Relaxed point defects in MoWTe4 (Pmmn)

Each is one defect in a periodic cell, named by the atoms that it adds and removes. Nearby atoms may have rearranged, and its site needn't be the most stable one. Unless it was free, the lattice is the bulk crystal's, which may come from another functional.

Te in place of one Mo atom (Mo11Te49W12, charge +2), loosely relaxed in r2SCAN+rVV10:
72
Lattice="0 10.6389 -6.1428 0 -10.6389 -6.1428 -14.5413 0 0" pbc="T T T"
Te -10.864 0.892 -11.55
W -3.63 -2.665 -10.745
W -3.634 0.884 -10.749
Te -5.424 -4.432 -9.722
Te -1.836 -4.434 -9.722
Te -5.42 -0.887 -9.718
Te -1.84 -0.887 -9.723
Te -5.428 2.653 -9.721
Te -1.839 2.651 -9.721
Te -12.684 -6.153 -8.726
Te -12.642 -2.618 -8.717
Te -9.111 -2.63 -8.716
Te -12.71 4.414 -8.728
Te -9.192 4.378 -8.72
Te -9.268 0.848 -8.62
Te -12.653 0.918 -8.569
Mo -3.639 -7.993 -7.659
W -10.893 -4.388 -7.652
Mo -3.631 -4.429 -7.675
Mo -3.625 -0.878 -7.668
Mo -3.634 2.647 -7.673
W -10.924 6.168 -7.652
Mo -3.629 6.197 -7.676
W -10.86 -0.914 -7.494
W -11.001 2.674 -7.48
Te -1.85 -6.209 -6.65
Te -5.416 7.971 -6.65
Te -5.44 -9.758 -6.641
Te -1.828 -9.754 -6.643
Te -5.418 -6.203 -6.646
Te -5.418 -2.655 -6.646
Te -1.839 -2.658 -6.646
Te -5.432 0.881 -6.65
Te -1.831 0.891 -6.649
Te -5.421 4.426 -6.65
Te -1.843 4.422 -6.649
Te -1.843 7.974 -6.65
Te -12.808 -7.674 -5.732
Te -8.995 -7.642 -5.71
Te -12.787 -4.321 -5.686
Te -9.054 -4.311 -5.652
Te -12.764 6.103 -5.658
Te -9.026 6.096 -5.698
Te -8.965 9.436 -5.728
Te -12.779 9.456 -5.663
Te -12.781 -0.844 -5.603
Te -9.053 2.618 -5.621
Te -9.056 -0.888 -5.521
Te -12.785 2.675 -5.5
Mo -10.925 -5.998 -4.678
Mo -10.893 4.425 -4.659
Mo -10.882 7.777 -4.67
W -3.631 -6.21 -4.598
W -3.628 -2.667 -4.596
Mo -10.932 -2.631 -4.642
Mo -10.914 0.894 -4.605
W -3.634 0.886 -4.607
W -3.633 4.432 -4.598
Te -5.426 -4.439 -3.579
Te -1.835 -4.441 -3.58
Te -5.417 -0.889 -3.573
Te -1.844 -0.886 -3.573
Te -5.423 2.658 -3.573
Te -1.848 2.656 -3.569
Te -12.71 -2.685 -2.573
Te -9.128 -2.709 -2.587
Te -9.086 0.89 -2.568
Te -9.101 4.479 -2.596
Te -12.717 0.888 -2.549
W -10.901 -0.929 -1.583
W -10.891 2.715 -1.602
Mo -3.631 -0.881 -1.517

Te in place of one Mo atom (Mo11Te49W12, charge -2), relaxed in r2SCAN+rVV10:
72
Lattice="0 10.6389 -6.1428 0 -10.6389 -6.1428 -14.5413 0 0" pbc="T T T"
W -3.635 -2.66 -10.704
W -3.634 0.879 -10.693
Te -10.904 0.886 -10.113
Te -5.424 -4.436 -9.672
Te -1.846 -4.436 -9.672
Te -5.43 -0.892 -9.673
Te -1.838 -0.893 -9.673
Te -5.43 2.651 -9.674
Te -1.839 2.653 -9.675
Te -12.595 -2.546 -8.849
Te -9.215 -2.545 -8.848
Te -12.608 4.336 -8.849
Te -9.203 4.335 -8.848
Te -13.124 0.896 -8.383
Te -8.691 0.897 -8.379
W -10.905 -4.399 -7.744
W -10.906 -0.672 -7.665
W -10.906 2.47 -7.684
W -10.905 6.162 -7.739
Mo -3.635 -7.975 -7.609
Mo -3.636 -4.442 -7.611
Mo -3.633 -0.891 -7.617
Mo -3.633 2.65 -7.619
Mo -3.636 6.201 -7.612
Te -5.434 -9.758 -6.593
Te -1.834 -9.758 -6.594
Te -5.443 -6.212 -6.595
Te -1.829 -6.211 -6.595
Te -5.431 -2.66 -6.599
Te -1.838 -2.662 -6.599
Te -5.409 0.88 -6.564
Te -1.857 0.881 -6.567
Te -5.432 4.42 -6.601
Te -1.837 4.421 -6.601
Te -5.441 7.973 -6.595
Te -1.83 7.97 -6.596
Te -12.676 -7.873 -5.79
Te -9.133 -7.874 -5.791
Te -12.783 -4.373 -5.787
Te -9.027 -4.372 -5.787
Te -12.786 6.156 -5.785
Te -9.023 6.154 -5.785
Te -12.684 9.663 -5.789
Te -9.124 9.662 -5.789
Te -12.699 -0.887 -5.635
Te -9.113 -0.888 -5.635
Te -12.677 2.672 -5.628
Te -9.134 2.673 -5.628
Mo -10.903 7.823 -4.857
Mo -10.904 -6.032 -4.84
Mo -10.906 -2.713 -4.752
Mo -10.906 4.519 -4.724
W -3.635 -6.219 -4.56
W -3.635 -2.662 -4.551
Mo -10.904 0.879 -4.597
W -3.635 4.42 -4.553
W -3.633 0.879 -4.514
Te -5.425 -4.443 -3.528
Te -1.845 -4.444 -3.528
Te -5.433 -0.898 -3.513
Te -1.835 -0.9 -3.513
Te -5.434 2.658 -3.515
Te -1.835 2.66 -3.514
Te -12.681 -2.718 -2.68
Te -9.129 -2.719 -2.68
Te -12.701 4.499 -2.671
Te -9.109 4.499 -2.671
Te -12.718 0.892 -2.596
Te -9.091 0.891 -2.597
W -10.904 -0.913 -1.714
W -10.904 2.707 -1.724
Mo -3.634 -0.903 -1.465

Te in place of one Mo atom (Mo11Te49W12, charge +1, atomic moments summing to 0.7 μB), relaxed in r2SCAN+rVV10:
72
Lattice="0 10.6389 -6.1428 0 -10.6389 -6.1428 -14.5413 0 0" pbc="T T T"
Te -10.844 0.886 -11.625
W -3.631 -2.665 -10.738
W -3.633 0.882 -10.744
Te -5.425 -4.434 -9.718
Te -1.836 -4.435 -9.719
Te -5.425 -0.888 -9.715
Te -1.84 -0.888 -9.716
Te -1.839 2.65 -9.715
Te -5.426 2.651 -9.714
Te -12.715 -6.156 -8.721
Te -12.686 -2.644 -8.716
Te -9.13 -2.627 -8.706
Te -9.354 0.884 -8.684
Te -12.693 4.431 -8.721
Te -9.141 4.407 -8.713
Te -12.653 0.897 -8.58
Mo -3.633 -7.992 -7.657
W -10.891 -7.87 -7.725
W -10.905 -4.4 -7.681
Mo -3.629 -4.432 -7.672
Mo -3.632 -0.883 -7.664
Mo -3.633 2.645 -7.665
W -10.908 6.189 -7.69
Mo -3.629 6.194 -7.672
W -10.929 -0.927 -7.532
W -10.945 2.708 -7.534
Te -5.437 -9.757 -6.638
Te -1.828 -9.758 -6.639
Te -5.415 -6.205 -6.643
Te -1.844 -6.21 -6.645
Te -5.422 -2.661 -6.643
Te -1.841 -2.659 -6.643
Te -5.437 0.882 -6.648
Te -1.834 0.882 -6.643
Te -5.422 4.423 -6.644
Te -1.84 4.421 -6.644
Te -5.416 7.967 -6.646
Te -1.844 7.972 -6.645
Te -12.79 -7.68 -5.693
Te -8.966 -7.642 -5.718
Te -12.746 -4.328 -5.668
Te -9.069 -4.316 -5.668
Te -12.74 6.114 -5.671
Te -9.068 6.1 -5.677
Te -8.958 9.42 -5.716
Te -12.789 9.458 -5.68
Te -12.771 -0.863 -5.562
Te -9.072 -0.861 -5.579
Te -9.077 2.644 -5.59
Te -12.767 2.658 -5.549
Mo -10.902 -6.024 -4.654
W -3.63 -6.213 -4.594
W -3.632 -2.67 -4.593
Mo -10.914 -2.614 -4.624
Mo -10.913 0.894 -4.608
W -3.638 0.882 -4.604
Mo -10.909 4.411 -4.623
W -3.631 4.43 -4.594
Mo -10.896 7.807 -4.645
Te -5.425 -4.444 -3.574
Te -1.834 -4.441 -3.576
Te -5.422 -0.892 -3.57
Te -1.847 -0.888 -3.57
Te -5.424 2.656 -3.569
Te -1.846 2.652 -3.568
Te -12.718 -2.692 -2.583
Te -9.091 -2.705 -2.603
Te -9.115 0.892 -2.556
Te -9.089 4.494 -2.598
Te -12.679 0.892 -2.53
W -10.891 -0.982 -1.577
Mo -3.633 -0.885 -1.515

Te in place of one Mo atom (Mo11Te49W12, charge -1, atomic moments summing to 0.9 μB), relaxed in r2SCAN+rVV10:
72
Lattice="0 10.6389 -6.1428 0 -10.6389 -6.1428 -14.5413 0 0" pbc="T T T"
W -3.634 -2.661 -10.691
W -3.633 0.88 -10.683
Te -10.901 0.902 -10.201
Te -5.423 -4.435 -9.66
Te -1.847 -4.435 -9.66
Te -5.427 -0.891 -9.661
Te -1.839 -0.893 -9.662
Te -5.428 2.651 -9.662
Te -1.839 2.653 -9.662
Te -12.631 -2.565 -8.829
Te -9.179 -2.565 -8.829
Te -12.635 4.354 -8.833
Te -9.175 4.354 -8.832
Te -13.084 0.889 -8.423
Te -8.728 0.889 -8.417
W -10.905 -4.409 -7.772
W -10.906 6.185 -7.77
W -10.906 -0.722 -7.689
W -10.906 2.508 -7.708
Mo -3.634 -7.98 -7.599
Mo -3.635 -4.439 -7.601
Mo -3.633 -0.892 -7.606
Mo -3.633 2.651 -7.607
Mo -3.636 6.199 -7.602
Te -5.433 -9.76 -6.581
Te -1.833 -9.759 -6.583
Te -5.436 -6.212 -6.585
Te -1.834 -6.211 -6.586
Te -5.43 -2.66 -6.587
Te -1.838 -2.662 -6.587
Te -5.409 0.88 -6.558
Te -1.855 0.881 -6.561
Te -5.43 4.42 -6.586
Te -1.839 4.422 -6.585
Te -5.436 7.972 -6.586
Te -1.835 7.97 -6.587
Te -12.686 -7.845 -5.802
Te -9.121 -7.844 -5.804
Te -12.767 -4.385 -5.794
Te -9.043 -4.383 -5.794
Te -12.768 6.172 -5.791
Te -9.044 6.169 -5.791
Te -12.692 9.627 -5.809
Te -9.114 9.624 -5.811
Te -12.703 -0.874 -5.651
Te -12.69 2.663 -5.654
Te -9.123 2.665 -5.652
Te -9.11 -0.875 -5.649
Mo -10.904 -6.033 -4.785
Mo -10.906 -2.695 -4.762
Mo -10.904 7.824 -4.786
Mo -10.907 4.497 -4.746
Mo -10.906 0.887 -4.619
W -3.635 -6.219 -4.547
W -3.635 -2.66 -4.539
W -3.633 0.881 -4.508
W -3.635 4.419 -4.537
Te -5.423 -4.443 -3.518
Te -1.847 -4.443 -3.518
Te -5.432 -0.895 -3.503
Te -1.836 -0.896 -3.504
Te -5.433 2.655 -3.503
Te -1.835 2.657 -3.503
Te -12.721 -2.741 -2.721
Te -9.091 -2.74 -2.72
Te -12.729 4.519 -2.711
Te -9.084 4.519 -2.712
Te -12.669 0.894 -2.561
Te -9.143 0.894 -2.562
W -10.906 -1.026 -1.72
W -10.906 2.81 -1.719
Mo -3.634 -0.9 -1.456

Te in place of one Mo atom (Mo11Te49W12, charge -3, atomic moments summing to 0.9 μB), relaxed in r2SCAN+rVV10:
72
Lattice="0 10.6389 -6.1428 0 -10.6389 -6.1428 -14.5413 0 0" pbc="T T T"
W -3.636 -2.661 -10.699
W -3.633 0.88 -10.685
Te -10.901 0.894 -10.121
Te -5.425 -4.434 -9.662
Te -1.846 -4.434 -9.662
Te -5.43 -0.892 -9.665
Te -1.838 -0.894 -9.666
Te -5.43 2.652 -9.665
Te -1.839 2.655 -9.667
Te -12.574 -2.537 -8.864
Te -9.235 -2.536 -8.865
Te -12.585 4.321 -8.863
Te -9.225 4.321 -8.864
Te -13.128 0.892 -8.382
Te -8.683 0.892 -8.375
W -10.904 -4.406 -7.75
W -10.905 -0.66 -7.656
W -10.905 2.45 -7.673
W -10.904 6.162 -7.743
Mo -3.635 -7.973 -7.6
Mo -3.637 -4.441 -7.599
Mo -3.633 -0.89 -7.608
Mo -3.633 2.651 -7.609
Mo -3.637 6.201 -7.6
Te -5.435 -9.759 -6.585
Te -1.833 -9.759 -6.587
Te -5.448 -6.212 -6.588
Te -1.827 -6.21 -6.587
Te -5.433 -2.658 -6.593
Te -1.838 -2.662 -6.59
Te -5.409 0.88 -6.555
Te -1.854 0.881 -6.557
Te -5.434 4.418 -6.593
Te -1.837 4.423 -6.591
Te -5.447 7.972 -6.588
Te -1.826 7.969 -6.588
Te -12.666 -7.854 -5.79
Te -9.143 -7.856 -5.79
Te -12.81 -4.348 -5.818
Te -8.999 -4.35 -5.815
Te -12.812 6.132 -5.811
Te -8.997 6.133 -5.808
Te -12.673 9.648 -5.788
Te -9.136 9.649 -5.787
Te -12.7 -0.882 -5.633
Te -9.109 -0.884 -5.633
Te -12.68 2.667 -5.626
Te -9.13 2.669 -5.626
Mo -10.905 -5.962 -4.882
Mo -10.905 7.758 -4.896
Mo -10.905 -2.716 -4.775
Mo -10.905 4.522 -4.743
W -3.637 -6.218 -4.555
Mo -10.903 0.88 -4.594
W -3.637 -2.662 -4.544
W -3.632 0.88 -4.505
W -3.637 4.422 -4.544
Te -5.427 -4.443 -3.52
Te -1.846 -4.444 -3.519
Te -5.434 -0.897 -3.505
Te -1.836 -0.9 -3.504
Te -5.435 2.658 -3.505
Te -1.835 2.662 -3.504
Te -12.687 -2.736 -2.701
Te -9.122 -2.736 -2.7
Te -12.711 4.513 -2.693
Te -9.096 4.513 -2.691
Te -12.695 0.891 -2.572
Te -9.113 0.892 -2.572
W -10.903 -0.96 -1.713
W -10.903 2.755 -1.726
Mo -3.635 -0.906 -1.456

W in place of one Te atom (Mo12Te47W13, charge -2, atomic moments summing to 1.7 μB), relaxed in r2SCAN+rVV10:
72
Lattice="0 10.6389 -6.1428 0 -10.6389 -6.1428 -14.5413 0 0" pbc="T T T"
Te -12.763 -0.875 -11.655
Te -9.204 -0.85 -11.721
Mo -10.932 -2.687 -10.708
W -3.632 -2.664 -10.742
W -3.632 0.879 -10.742
Mo -11.015 0.893 -10.6
Te -5.43 -0.892 -9.721
Te -1.829 -0.888 -9.717
Te -5.431 2.65 -9.721
Te -1.829 2.646 -9.716
Te -8.963 -2.823 -8.81
Te -12.784 -2.705 -8.755
Te -12.791 4.5 -8.754
Te -8.962 4.612 -8.811
Te -9.197 0.891 -8.61
W -12.098 0.888 -8.083
W -10.937 -4.457 -7.794
W -10.81 -1.181 -7.772
W -10.816 2.965 -7.796
W -10.938 6.244 -7.791
Mo -3.634 -7.989 -7.671
Mo -3.634 -4.442 -7.672
Mo -3.632 -0.889 -7.673
Mo -3.632 2.648 -7.672
Mo -3.634 6.2 -7.672
W -10.99 -7.977 -7.645
Te -1.837 -2.666 -6.651
Te -5.432 0.879 -6.652
Te -1.829 0.88 -6.651
Te -1.837 4.424 -6.651
Te -5.432 -9.759 -6.646
Te -1.837 -9.759 -6.645
Te -5.433 -6.215 -6.646
Te -1.837 -6.215 -6.647
Te -5.429 -2.664 -6.65
Te -5.43 4.423 -6.649
Te -5.433 7.974 -6.645
Te -1.837 7.974 -6.647
Te -12.756 -0.83 -5.782
Te -12.75 2.614 -5.795
Te -12.695 -4.42 -5.695
Te -9.199 -4.393 -5.691
Te -12.696 6.209 -5.692
Te -9.2 6.181 -5.689
Te -9.211 -7.993 -5.579
Te -9.151 -0.856 -5.628
Te -9.16 2.641 -5.644
Te -12.76 -7.972 -5.514
Mo -10.935 -6.154 -4.558
W -3.632 -6.217 -4.599
W -3.63 -2.659 -4.605
Mo -10.968 -2.593 -4.647
W -3.639 0.878 -4.604
Mo -10.969 4.381 -4.644
W -3.63 4.418 -4.605
Mo -11.001 0.891 -4.528
Te -5.421 -4.431 -3.586
Te -1.841 -4.437 -3.583
Te -5.432 -0.892 -3.578
Te -1.839 -0.888 -3.582
Te -1.838 2.647 -3.582
Te -5.432 2.65 -3.578
Te -5.422 6.19 -3.585
Te -1.841 6.196 -3.583
Te -12.764 -2.613 -2.592
Te -9.179 -2.574 -2.592
Te -12.769 4.403 -2.593
Te -9.176 4.362 -2.595
Te -12.801 0.896 -2.496
Te -9.194 0.896 -2.508
W -10.99 -0.866 -1.497
Mo -3.634 -0.891 -1.529

W in place of one Te atom (Mo12Te47W13, charge -4), relaxed in r2SCAN+rVV10:
72
Lattice="0 10.6389 -6.1428 0 -10.6389 -6.1428 -14.5413 0 0" pbc="T T T"
W -3.714 0.861 -11.004
Mo -10.894 0.865 -10.777
W -3.704 -2.661 -10.672
Te -5.463 -4.448 -9.658
Te -1.901 -4.416 -9.664
Te -1.948 -0.848 -9.69
Te -1.953 2.585 -9.697
Te -5.442 -0.825 -9.593
Te -5.426 2.559 -9.596
Te -12.667 -2.634 -8.731
Te -9.13 -2.644 -8.733
Te -12.704 0.904 -8.735
Te -9.058 0.905 -8.714
Te -12.676 4.441 -8.73
Te -9.121 4.448 -8.732
W -10.903 -4.428 -7.664
W -10.887 -0.832 -7.7
W -10.889 2.648 -7.691
W -10.9 6.222 -7.678
Mo -3.722 -8.111 -7.597
Mo -3.675 -4.453 -7.594
Mo -3.679 6.171 -7.595
Mo -3.587 -1.142 -7.481
Mo -3.578 2.891 -7.471
W -4.903 0.874 -7.15
Te -1.838 0.87 -6.718
Te -5.483 -6.257 -6.61
Te -1.926 -6.292 -6.605
Te -5.551 -2.735 -6.6
Te -5.562 4.466 -6.593
Te -1.687 4.577 -6.555
Te -5.476 7.994 -6.612
Te -1.944 8.03 -6.61
Te -1.703 -2.834 -6.55
Te -12.683 -7.975 -5.657
Te -12.721 -4.419 -5.654
Te -9.073 -4.418 -5.658
Te -12.699 -0.858 -5.67
Te -9.07 -0.851 -5.668
Te -12.718 2.657 -5.676
Te -9.059 2.658 -5.669
Te -12.731 9.785 -5.67
Te -9.057 9.78 -5.652
Te -9.107 -7.971 -5.648
Te -12.697 6.232 -5.646
Te -9.103 6.229 -5.643
W -3.766 0.856 -4.83
Mo -10.898 -6.16 -4.66
W -3.677 -2.763 -4.657
Mo -10.895 -2.655 -4.683
Mo -10.892 0.916 -4.658
Mo -10.9 4.42 -4.671
W -3.669 4.511 -4.669
Mo -10.901 8.039 -4.676
W -3.703 -6.233 -4.538
Te -5.46 -0.904 -3.664
Te -5.441 2.641 -3.666
Te -1.972 -0.895 -3.607
Te -1.984 2.629 -3.608
Te -5.468 -4.454 -3.514
Te -1.901 -4.481 -3.522
Te -12.666 -2.632 -2.594
Te -9.126 -2.638 -2.593
Te -12.691 0.902 -2.596
Te -9.099 0.904 -2.596
Te -12.685 4.446 -2.596
Te -9.117 4.451 -2.598
W -10.893 2.667 -1.57
W -10.89 -0.845 -1.531
Mo -3.725 -0.789 -1.477
Te -5.666 0.867 -0.56
Te -1.774 0.865 -0.563

W in place of one Te atom (Mo12Te47W13, charge -1, atomic moments summing to 0.7 μB), loosely relaxed in r2SCAN+rVV10:
72
Lattice="0 10.6389 -6.1428 0 -10.6389 -6.1428 -14.5413 0 0" pbc="T T T"
Te -12.772 -0.875 -11.669
Te -9.203 -0.841 -11.728
Mo -10.933 -2.678 -10.73
W -3.637 -2.663 -10.745
W -3.637 0.88 -10.746
Mo -11.02 0.873 -10.58
Te -5.434 -0.891 -9.724
Te -1.838 -0.888 -9.719
Te -1.837 2.648 -9.719
Te -5.434 2.651 -9.724
Te -8.982 -2.807 -8.797
Te -8.958 4.61 -8.805
Te -12.747 -2.687 -8.736
Te -12.784 4.494 -8.749
Te -9.194 0.884 -8.598
W -12.078 0.893 -8.036
W -10.93 -4.465 -7.764
W -10.808 2.97 -7.783
W -10.987 -7.976 -7.679
Mo -3.638 -7.987 -7.672
Mo -3.64 -4.442 -7.673
W -10.79 -1.171 -7.676
Mo -3.639 -0.889 -7.675
Mo -3.639 2.651 -7.675
W -10.933 6.228 -7.749
Mo -3.64 6.201 -7.673
Te -5.433 -2.663 -6.651
Te -1.845 -2.665 -6.654
Te -5.435 0.881 -6.653
Te -1.841 0.882 -6.655
Te -5.435 4.425 -6.65
Te -1.844 4.426 -6.653
Te -5.436 -9.757 -6.65
Te -1.841 -9.757 -6.648
Te -5.438 -6.215 -6.648
Te -1.843 -6.214 -6.649
Te -5.437 7.975 -6.648
Te -1.843 7.974 -6.65
Te -12.792 -0.859 -5.757
Te -12.755 2.62 -5.789
Te -12.714 -4.431 -5.693
Te -9.167 -4.408 -5.686
Te -12.717 6.22 -5.682
Te -9.171 6.197 -5.676
Te -9.228 -7.999 -5.582
Te -9.097 -0.878 -5.587
Te -9.148 2.645 -5.64
Te -12.744 -7.972 -5.524
Mo -10.958 -2.613 -4.68
Mo -10.959 4.406 -4.672
W -3.637 -6.216 -4.603
Mo -10.932 -6.135 -4.56
W -3.635 -2.66 -4.607
Mo -11 0.858 -4.609
W -3.642 0.881 -4.606
W -3.635 4.419 -4.607
Te -5.424 -4.431 -3.587
Te -1.847 -4.437 -3.583
Te -5.432 -0.891 -3.578
Te -1.845 -0.888 -3.583
Te -1.843 2.65 -3.583
Te -5.434 2.651 -3.579
Te -5.425 6.193 -3.586
Te -1.847 6.198 -3.583
Te -12.741 -2.628 -2.595
Te -9.191 -2.589 -2.587
Te -12.76 4.415 -2.61
Te -9.171 4.371 -2.607
Te -12.789 0.894 -2.536
Te -9.202 0.896 -2.542
W -10.987 -0.857 -1.507
Mo -3.637 -0.89 -1.528

Mo in place of one Te atom (Mo13Te47W12, charge -2, atomic moments summing to 1.6 μB), relaxed in r2SCAN+rVV10:
72
Lattice="0 10.6389 -6.1428 0 -10.6389 -6.1428 -14.5413 0 0" pbc="T T T"
Te -9.14 -0.882 -11.754
Te -12.738 -0.782 -11.682
Mo -10.814 1.145 -10.968
W -3.623 -2.657 -10.733
W -3.621 0.889 -10.732
Te -5.416 -4.431 -9.713
Te -1.826 -4.428 -9.713
Te -5.418 -0.884 -9.711
Te -1.82 -0.878 -9.708
Te -5.423 2.657 -9.708
Te -1.818 2.653 -9.707
Mo -12.09 0.327 -9.038
Te -9.214 0.804 -8.752
Te -12.74 4.345 -8.77
Te -9.106 -2.675 -8.743
Te -12.762 -2.543 -8.68
Te -9.195 4.39 -8.724
W -10.949 -4.379 -7.756
W -10.994 2.556 -7.751
Mo -3.626 -7.979 -7.662
W -10.924 -7.851 -7.661
Mo -3.618 -4.423 -7.663
Mo -3.622 -0.882 -7.66
Mo -3.623 2.657 -7.662
W -10.976 6.207 -7.729
Mo -3.621 6.21 -7.658
W -10.797 -1.011 -7.407
Te -5.422 -9.752 -6.634
Te -1.827 -9.749 -6.639
Te -5.412 -6.195 -6.641
Te -1.83 -6.202 -6.636
Te -5.42 -2.656 -6.639
Te -1.825 -2.654 -6.634
Te -5.424 0.887 -6.643
Te -1.82 0.887 -6.643
Te -5.419 4.435 -6.637
Te -1.827 4.432 -6.639
Te -5.421 7.979 -6.633
Te -1.822 7.982 -6.632
Te -12.789 -7.91 -5.669
Te -8.954 -7.807 -5.74
Te -9.199 -4.366 -5.652
Te -12.759 2.559 -5.723
Te -9.17 2.641 -5.714
Te -12.758 6.172 -5.67
Te -9.21 6.177 -5.664
Te -12.667 -4.376 -5.632
Te -12.767 -0.865 -5.597
Te -8.951 -0.89 -5.471
Mo -10.924 -6.236 -4.684
Mo -10.906 0.844 -4.655
W -3.623 -6.211 -4.587
W -3.626 -2.657 -4.591
W -3.625 0.886 -4.596
Mo -10.977 4.386 -4.641
W -3.621 4.432 -4.59
Mo -10.985 7.95 -4.616
Mo -10.923 -2.562 -4.523
Te -5.42 -4.434 -3.567
Te -1.831 -4.433 -3.57
Te -5.416 -0.884 -3.558
Te -1.831 -0.883 -3.564
Te -5.423 2.66 -3.571
Te -1.829 2.657 -3.569
Te -12.761 4.474 -2.591
Te -9.151 4.485 -2.631
Te -9.131 -2.669 -2.497
Te -12.778 -2.639 -2.534
Te -12.651 0.924 -2.55
Te -9.204 0.914 -2.522
W -10.944 -0.922 -1.482
Mo -3.622 -0.887 -1.509

Mo in place of one Te atom (Mo13Te47W12, charge +1, atomic moments summing to 0.8 μB), loosely relaxed in r2SCAN+rVV10:
72
Lattice="0 10.6389 -6.1428 0 -10.6389 -6.1428 -14.5413 0 0" pbc="T T T"
Te -12.73 -0.869 -11.737
W -3.615 -2.662 -10.74
Mo -10.898 0.894 -10.722
W -3.616 0.881 -10.741
Te -5.414 -4.435 -9.718
Te -1.833 -4.438 -9.717
Te -5.406 -0.892 -9.719
Te -1.819 -0.883 -9.713
Te -1.82 2.646 -9.712
Te -5.406 2.656 -9.719
Te -9.113 -2.672 -8.73
Te -12.728 -2.602 -8.729
Mo -12.434 0.891 -8.737
Te -9.021 0.893 -8.714
Te -12.734 4.386 -8.725
Te -9.112 4.456 -8.736
W -10.942 -7.99 -7.67
Mo -3.626 -7.986 -7.667
W -10.944 -4.403 -7.686
Mo -3.624 -4.438 -7.667
Mo -3.618 -0.893 -7.668
W -10.904 -0.833 -7.72
W -10.904 2.62 -7.721
Mo -3.618 2.654 -7.669
W -10.944 6.187 -7.69
Mo -3.624 6.2 -7.668
Te -1.824 0.881 -6.653
Te -5.419 -9.761 -6.641
Te -5.417 -6.212 -6.639
Te -1.832 -6.215 -6.647
Te -5.418 -2.665 -6.643
Te -1.832 -2.669 -6.641
Te -5.408 0.88 -6.643
Te -5.418 4.424 -6.645
Te -1.832 4.43 -6.643
Te -5.418 7.973 -6.641
Te -1.831 7.976 -6.647
Te -9.142 -4.4 -5.657
Te -12.722 -0.83 -5.689
Te -12.724 2.62 -5.689
Te -12.74 6.203 -5.651
Te -9.14 6.178 -5.662
Te -12.735 -7.987 -5.591
Te -9.108 -7.939 -5.644
Te -12.74 -4.42 -5.645
Te -9.109 -0.867 -5.62
Te -9.108 2.652 -5.62
Te -9.109 9.725 -5.645
Mo -10.927 -6.188 -4.625
W -3.616 -6.214 -4.596
W -3.624 -2.667 -4.596
Mo -10.943 -2.641 -4.642
Mo -10.916 0.894 -4.594
W -3.618 0.882 -4.598
Mo -10.944 4.428 -4.642
W -3.625 4.427 -4.597
Mo -10.922 7.965 -4.631
Te -5.417 -4.443 -3.575
Te -1.831 -4.439 -3.573
Te -5.417 -0.891 -3.575
Te -1.832 -0.895 -3.577
Te -5.419 2.652 -3.574
Te -1.833 2.657 -3.574
Te -12.728 -2.652 -2.571
Te -9.165 -2.653 -2.57
Te -12.74 0.894 -2.557
Te -12.727 4.439 -2.567
Te -9.165 4.437 -2.571
Te -9.133 0.891 -2.537
W -10.942 -0.863 -1.532
Mo -3.625 -0.893 -1.526
Te -1.831 0.88 -0.507

Mo in place of one Te atom (Mo13Te47W12, charge -1, atomic moments summing to 0.7 μB), relaxed in r2SCAN+rVV10:
72
Lattice="0 10.6389 -6.1428 0 -10.6389 -6.1428 -14.5413 0 0" pbc="T T T"
Te -9.139 -0.882 -11.752
Te -12.74 -0.785 -11.693
Mo -10.813 1.144 -10.967
Mo -10.99 -2.658 -10.717
W -3.622 -2.655 -10.736
W -3.625 0.889 -10.734
Te -5.414 -4.431 -9.714
Te -1.83 -4.429 -9.714
Te -5.418 -0.884 -9.712
Te -1.827 -0.878 -9.708
Te -5.423 2.659 -9.71
Te -1.824 2.654 -9.708
Mo -12.081 0.315 -9.064
Te -9.2 0.799 -8.755
Te -12.732 4.342 -8.767
Te -12.737 -6.167 -8.721
Te -9.083 -2.692 -8.741
Te -12.783 -2.563 -8.67
Te -9.203 4.388 -8.718
W -10.991 2.534 -7.752
Mo -3.627 -7.978 -7.663
W -10.921 -7.899 -7.673
W -10.944 -4.363 -7.709
Mo -3.62 -4.425 -7.663
Mo -3.626 -0.883 -7.66
Mo -3.625 2.658 -7.663
W -10.977 6.206 -7.705
Mo -3.622 6.209 -7.658
W -10.795 -1.039 -7.448
Te -5.422 -9.753 -6.637
Te -1.83 -9.749 -6.639
Te -5.412 -6.195 -6.642
Te -1.831 -6.203 -6.638
Te -5.421 -2.657 -6.639
Te -1.83 -2.655 -6.635
Te -5.424 0.889 -6.641
Te -1.825 0.887 -6.644
Te -5.42 4.436 -6.637
Te -1.829 4.431 -6.64
Te -5.421 7.979 -6.634
Te -1.823 7.982 -6.635
Te -12.784 -7.911 -5.672
Te -8.956 -7.812 -5.745
Te -12.757 2.564 -5.719
Te -9.175 2.648 -5.712
Te -12.763 6.197 -5.651
Te -12.695 -4.385 -5.62
Te -9.167 -4.378 -5.641
Te -12.747 -0.867 -5.609
Te -9.208 6.2 -5.649
Te -8.972 -0.894 -5.486
Mo -10.922 -6.223 -4.693
Mo -10.977 4.405 -4.651
W -3.624 -6.209 -4.589
W -3.627 -2.66 -4.591
Mo -10.908 0.857 -4.636
W -3.625 0.89 -4.595
W -3.622 4.43 -4.592
Mo -10.922 -2.596 -4.55
Te -5.421 -4.434 -3.566
Te -1.832 -4.433 -3.569
Te -5.413 -0.883 -3.56
Te -1.835 -0.884 -3.567
Te -5.424 2.661 -3.57
Te -1.83 2.659 -3.568
Te -12.682 0.924 -2.561
Te -9.167 4.484 -2.621
Te -9.151 -2.662 -2.499
Te -12.754 -2.625 -2.532
Te -9.167 0.916 -2.54
W -10.935 -0.869 -1.492
Mo -3.622 -0.888 -1.51
